Relaxed surfaces of ScHf2VGe4Se12 (C2)

Miller indices refer to the conventional cell with roughly a = 8.0 Å, b = 23.3 Å, c = 6.6 Å, beta = 127.8°. A slab's termination, or an adsorbate's site, needn't be the most stable one. Unless it was free, the lattice is the bulk crystal's, which may come from another functional.

A (110) slab (16 Ge, 8 Hf, 4 Sc, 48 Se and 4 V atoms), relaxed in r2SCAN+rVV10 with the first 28 atoms held:
80
Lattice="12.7733 0 0 4.3142 12.5156 0 0 0 27.4865" pbc="T T F"
Se 10.697 2.671 11.493
Ge 5.159 6.017 11.466
Se 12.854 8.929 11.493
Ge 7.316 12.275 11.466
V 6.053 2.208 12.034
Se 13.568 5.198 12.012
V 8.21 8.466 12.034
Se 15.725 11.455 12.012
Se 1.396 1.484 12.484
Se 3.554 7.742 12.484
Ge 9.085 1.163 12.906
Se 4.326 3.947 12.949
Ge 11.242 7.42 12.906
Se 6.483 10.205 12.949
Se 5.067 0.421 13.617
Se 7.224 6.679 13.617
Se 7.712 2.921 13.869
Se 9.869 9.179 13.869
Se 10.771 5.519 14.648
Se 12.928 11.777 14.648
Ge 3.697 2.118 14.721
Ge 5.854 8.376 14.721
Se 11.477 1.759 15.158
Se 13.634 8.017 15.158
Sc 6.773 1.057 15.606
Sc 8.931 7.315 15.606
Se 14.234 4.315 15.653
Se 16.391 10.573 15.653
Se 7.46 1.56 7.508
Se 9.617 7.818 7.508
Se 10.763 0.327 8.547
Ge 5.923 3.016 8.524
Se 12.92 6.585 8.547
Ge 8.081 9.274 8.524
Se 13.651 2.821 9.013
Se 15.808 9.079 9.013
Se 3.606 5.382 9.547
Se 5.763 11.64 9.547
Sc 8.811 1.938 9.626
Sc 10.968 8.196 9.626
Ge 12.167 4.638 9.998
Ge 14.325 10.896 9.998
Se 4.366 1.609 10.158
Se 6.523 7.867 10.158
Hf 12.446 0.866 10.469
Se 7.216 3.895 10.457
Hf 14.603 7.123 10.469
Se 9.373 10.152 10.457
Hf 2.516 3.392 10.992
Hf 4.673 9.65 10.992
Se 7.598 0.272 11.221
Se 9.755 6.53 11.221
Se 2.29 0.654 16.232
Ge 9.917 3.463 16.172
Se 4.447 6.912 16.232
Ge 12.074 9.72 16.172
Se 5.133 2.979 16.526
Se 7.29 9.237 16.526
Hf 12.516 6.12 16.685
Hf 14.674 12.378 16.685
Hf 13.208 2.402 17.197
Se 7.566 5.59 17.208
Hf 15.366 8.66 17.197
Se 9.723 11.848 17.208
Se 8.504 1.571 17.647
Se 10.662 7.829 17.647
Ge 2.905 4.839 17.656
Ge 5.062 11.096 17.656
V 4.098 1.298 17.947
V 6.255 7.556 17.947
Se 11.427 4.123 18.126
Se 13.584 10.38 18.126
Se 12.021 0.427 18.63
Se 14.178 6.684 18.63
Ge 6.83 0.107 19.05
Se 2.207 2.847 19.05
Ge 8.987 6.365 19.05
Se 4.364 9.104 19.05
Se 5.187 1.611 19.995
Se 7.344 7.868 19.995

A (11-1) slab (16 Ge, 8 Hf, 4 Sc, 48 Se and 4 V atoms), relaxed in r2SCAN+rVV10 with the first 24 atoms held:
80
Lattice="12.7733 0 0 -4.2583 12.4203 0 0 0 27.5694" pbc="T T F"
Se 9.325 0.114 11.928
Se 7.196 6.324 11.928
Hf 1.824 3.186 11.992
Hf -0.305 9.396 11.992
Se 9.754 3.88 12.397
Se 7.625 10.09 12.397
Se 0.098 1.329 12.893
Se -2.031 7.54 12.893
Ge 5.131 4.32 12.951
Ge 3.002 10.53 12.951
Se 0.766 4.999 13.664
Se -1.363 11.209 13.664
Se 3.562 2.527 13.905
Se 1.433 8.737 13.905
Ge -0.786 3.2 14.63
Ge -2.916 9.411 14.63
Se 4.298 6.138 14.734
Se 2.169 12.348 14.734
Se 7.153 3.717 15.159
Se 5.024 9.927 15.159
Se 9.813 1.011 15.586
Hf 2.475 4.319 15.576
Se 7.684 7.221 15.586
Hf 0.346 10.529 15.576
Se 3.261 3.655 7.415
Se 1.132 9.865 7.415
Ge 1.64 2.131 8.438
Ge -0.49 8.341 8.438
Se 6.413 5.173 8.615
Se 4.284 11.383 8.615
Se 9.413 2.655 8.911
Se 7.284 8.865 8.911
Se 9.825 6.117 9.411
Se 7.695 12.327 9.411
Hf 4.506 3.537 9.567
Hf 2.377 9.747 9.567
Ge 8.217 0.936 9.989
Se 0.155 3.703 9.966
Ge 6.088 7.146 9.989
Se -1.974 9.914 9.966
Se 3.094 1.462 10.387
V 8.236 4.449 10.42
Se 0.965 7.672 10.387
V 6.107 10.659 10.42
Sc 11.088 1.976 10.939
Sc 8.958 8.186 10.939
Se 6.54 2.481 11
Se 4.411 8.691 11
Se 3.406 5.179 11.149
Se 1.276 11.389 11.149
Ge -1.488 5.475 11.278
Ge -3.617 11.685 11.278
Ge 5.711 1.989 16.238
Ge 3.582 8.199 16.238
Se 0.896 2.347 16.434
Se -1.233 8.557 16.434
V 5.9 5.496 16.632
V 3.771 11.707 16.632
Se 10.577 5.155 16.692
Se 8.448 11.365 16.692
Sc 8.799 3.028 17.157
Se 1.239 6.05 17.201
Sc 6.67 9.238 17.157
Se -0.89 12.26 17.201
Ge 10.869 0.29 17.571
Se 4.187 3.822 17.586
Ge 8.74 6.5 17.571
Se 2.058 10.032 17.586
Hf -0.182 3.987 18.047
Hf -2.311 10.198 18.047
Se 7.165 1.214 18.105
Se 5.036 7.425 18.105
Se 7.474 4.872 18.669
Se 5.345 11.082 18.669
Se 10.807 2.198 18.993
Se 8.678 8.408 18.993
Ge 2.714 5.37 19.118
Ge 0.585 11.58 19.118
Se 1.07 3.876 20.183
Se -1.059 10.086 20.183

A (010) slab (8 Ge, 4 Hf, 2 Sc, 24 Se and 2 V atoms), relaxed in r2SCAN+rVV10 with the first 16 atoms held:
40
Lattice="8.0203 0 0 -0.0891 10.4638 0 0 0 26.6526" pbc="T T F"
Sc 4.01 0 11.339
Sc -0.045 5.232 11.339
Ge 5.993 2.616 12.706
Ge 1.938 7.848 12.706
Se 5.896 0.072 13.331
Se 6.09 5.16 13.331
Se 1.841 5.304 13.331
Se 2.035 10.392 13.331
Ge 1.983 2.616 13.568
Ge 5.948 7.848 13.568
Hf 4.01 0 15.247
Hf -0.045 5.232 15.247
Se 0.084 2.552 15.292
Se 3.881 2.68 15.292
Se 4.05 7.784 15.292
Se 7.847 7.911 15.292
Se 7.391 2.585 7.539
Se 3.336 7.817 7.539
Ge 7.731 5.004 7.907
Ge 3.677 10.236 7.907
Se 5.776 0.062 9.327
Se 1.721 5.294 9.327
V 6.225 2.7 9.521
Se 5.902 5.117 9.535
V 2.171 7.932 9.521
Se 1.847 10.349 9.535
Se 4.145 2.674 11.08
Se 0.09 7.906 11.08
Se 7.926 2.485 11.17
Se 3.872 7.717 11.17
Se 6.087 0.013 16.999
Se 2.032 5.245 16.999
Hf 1.853 2.628 17.074
Hf 5.819 7.86 17.074
Se 6.293 5.207 17.275
Se 2.238 10.439 17.275
Ge 0.358 5.077 18.869
Ge 4.324 10.309 18.869
Se 0.6 2.665 19.24
Se 4.565 7.897 19.24

A (20-1) slab (16 Ge, 8 Hf, 4 Sc, 48 Se and 4 V atoms, net moment 1 μB), relaxed in r2SCAN+rVV10 with the first 40 atoms held:
80
Lattice="10.4642 0 0 5.2321 11.6526 0 0 0 32.8688" pbc="T T F"
Se 5.22 0.067 13.29
Se 5.208 3.869 13.291
Se 10.414 7.849 13.339
Ge 2.531 0.305 13.409
Hf 2.531 3.88 13.409
V 12.995 7.771 13.409
Ge 12.995 11.095 13.409
Se 10.306 0.067 13.528
Se 10.317 3.869 13.528
Se 5.112 7.849 13.479
Se 13.02 5.889 15.226
Se 2.578 2.028 15.308
Se 12.889 9.542 15.275
Hf 10.362 1.984 15.414
Ge 10.362 5.609 15.414
Ge 5.13 6.356 15.414
Sc 5.13 9.728 15.414
Se 7.681 2.028 15.52
Se 7.704 5.889 15.602
Se 7.835 9.542 15.553
Se 10.418 0.067 17.3
Se 10.406 3.869 17.301
Se 5.148 7.849 17.349
Ge 7.729 0.305 17.419
Hf 7.729 3.88 17.419
V 7.729 7.771 17.419
Ge 7.729 11.095 17.419
Se 5.039 0.067 17.538
Se 5.051 3.869 17.538
Se 10.31 7.849 17.489
Se 7.753 5.889 19.236
Se 7.776 2.028 19.318
Se 7.623 9.542 19.285
Hf 5.096 1.984 19.424
Ge 5.096 5.609 19.424
Ge 10.328 6.356 19.424
Sc 10.328 9.728 19.424
Se 2.415 2.028 19.53
Se 12.902 5.889 19.612
Se 13.033 9.542 19.563
Se 8.113 2.432 7.553
Se 7.916 9.35 7.551
Se 7.553 6.132 7.772
Ge 7.915 0.731 9.236
Ge 7.909 11.066 9.24
Hf 7.341 4.084 9.303
V 8.267 7.864 9.307
Se 5.215 0.032 9.526
Se 4.826 3.853 9.489
Se 10.595 7.785 9.473
Se 7.849 6.009 11.136
Se 7.712 9.429 11.091
Se 7.781 2.245 11.235
Hf 5.122 1.96 11.376
Sc 10.467 9.727 11.424
Se 2.462 2.016 11.502
Ge 5.091 5.622 11.499
Ge 10.359 6.25 11.479
Se 13.112 9.517 11.534
Se 12.995 5.867 11.597
Se 5.183 0.08 21.325
Se 5.148 3.879 21.289
Se 10.315 7.857 21.333
Ge 2.526 0.373 21.421
Hf 2.456 3.941 21.464
V 12.897 7.727 21.467
Ge 12.935 11.013 21.455
Se 10.126 0.074 21.599
Se 10.308 3.677 21.581
Se 4.981 7.832 21.582
Se 2.792 2.075 23.35
Se 12.827 5.889 23.288
Se 12.676 9.522 23.321
Ge 10.197 5.24 23.537
Hf 10.705 1.786 23.604
Ge 4.951 6.411 23.61
Sc 4.823 9.737 23.554
Se 9.864 3.552 25.21
Se 5.455 11.567 25.245
Se 5.249 7.927 25.338
